Relaxed structures: Pnma PdGe(011) on Pnma PdSi(011)

1 cell of PdGe(011) on 1 of PdSi(011), with [100] along [100]; the film is strained by −2.6% and −2.9% in the plane and +3.6% along its normal. The learned potential PET-MAD placed the film on the substrate, for up to three pairs of terminations. DFT then relaxed up to 6 Å on each side of the interface, with the rest of the substrate held and the rest of the film rigid, and the same atoms of each slab alone.

The interface (16 Ge, 32 Pd and 16 Si atoms), relaxed in r2SCAN+rVV10:
64
Lattice="5.5992 0 0 0 7.0309 0 0 0 38.4" pbc="T T F"
Si 1.859 0.62 7.62
Si 0.947 4.138 7.627
Pd 2.796 2.75 8.369
Pd 0.005 6.267 8.364
Pd 0.07 2.05 8.649
Pd 2.732 5.567 8.656
Si 3.797 0.632 9.248
Si 4.603 4.146 9.252
Si 1.812 2.096 10.436
Si 0.988 5.612 10.435
Pd 5.57 0.695 11.202
Pd 2.829 4.213 11.207
Pd 2.793 0.045 11.507
Pd 0.007 3.559 11.504
Si 3.771 2.152 12.281
Si 4.629 5.666 12.283
Si 1.004 0.178 13.368
Si 1.796 3.693 13.37
Pd 5.571 2.267 14.128
Pd 2.828 5.782 14.129
Pd 2.773 1.649 14.481
Pd 0.027 5.164 14.482
Si 4.601 0.225 15.245
Si 3.798 3.74 15.245
Si 0.98 1.774 16.333
Si 1.82 5.289 16.333
Pd 2.827 0.362 17.063
Pd 5.572 3.877 17.064
Pd 2.818 3.241 17.42
Pd 5.581 6.756 17.419
Si 4.614 1.82 18.277
Si 3.785 5.336 18.277
Ge 1.016 3.461 19.326
Ge 1.783 6.977 19.325
Pd 2.866 2.039 20.089
Pd 5.533 5.554 20.089
Pd 0.014 1.424 20.505
Pd 2.786 4.939 20.504
Ge 4.569 3.505 21.439
Ge 3.83 7.02 21.439
Ge 1.788 1.738 22.43
Ge 1.012 5.253 22.43
Pd 5.572 0.315 23.324
Pd 2.826 3.83 23.325
Pd 0.029 3.202 23.728
Pd 2.77 6.718 23.728
Ge 3.818 1.774 24.605
Ge 4.581 5.289 24.604
Ge 1.772 3.49 25.629
Ge 1.026 7.007 25.628
Pd 5.569 2.062 26.51
Pd 2.831 5.578 26.508
Pd 2.743 1.457 26.889
Pd 0.059 4.973 26.887
Ge 4.541 0.013 27.765
Ge 3.859 3.529 27.767
Ge 1.018 1.679 28.869
Ge 1.786 5.192 28.868
Pd 2.874 0.252 29.669
Pd 5.527 3.77 29.667
Pd 2.81 3.082 29.939
Pd 5.594 6.599 29.933
Ge 4.682 1.693 30.851
Ge 3.725 5.21 30.853

The strained slab of Pnma PdGe(011) alone (16 Ge and 16 Pd atoms), relaxed in r2SCAN+rVV10:
32
Lattice="5.5992 0 0 0 7.0309 0 0 0 25.6" pbc="T T F"
Ge 1.833 0.108 7.014
Ge 0.967 3.623 7.014
Pd 2.784 2.218 7.994
Pd 0.015 5.734 7.995
Pd 0.067 1.511 8.226
Pd 2.732 5.027 8.226
Ge 3.808 0.094 8.989
Ge 4.589 3.609 8.989
Ge 1.737 1.726 10.151
Ge 1.062 5.241 10.152
Pd 5.553 0.283 11.039
Pd 2.845 3.799 11.04
Pd 0.028 3.182 11.378
Pd 2.771 6.698 11.379
Ge 3.825 1.743 12.271
Ge 4.573 5.258 12.27
Ge 1.771 3.457 13.305
Ge 1.025 6.973 13.304
Pd 5.568 2.029 14.186
Pd 2.83 5.544 14.184
Pd 2.742 1.423 14.565
Pd 0.059 4.939 14.564
Ge 3.858 3.496 15.443
Ge 4.54 7.01 15.441
Ge 1.018 1.645 16.546
Ge 1.785 5.158 16.544
Pd 2.873 0.218 17.346
Pd 5.526 3.736 17.343
Pd 2.809 3.049 17.615
Pd 5.593 6.565 17.61
Ge 4.681 1.659 18.527
Ge 3.724 5.177 18.53
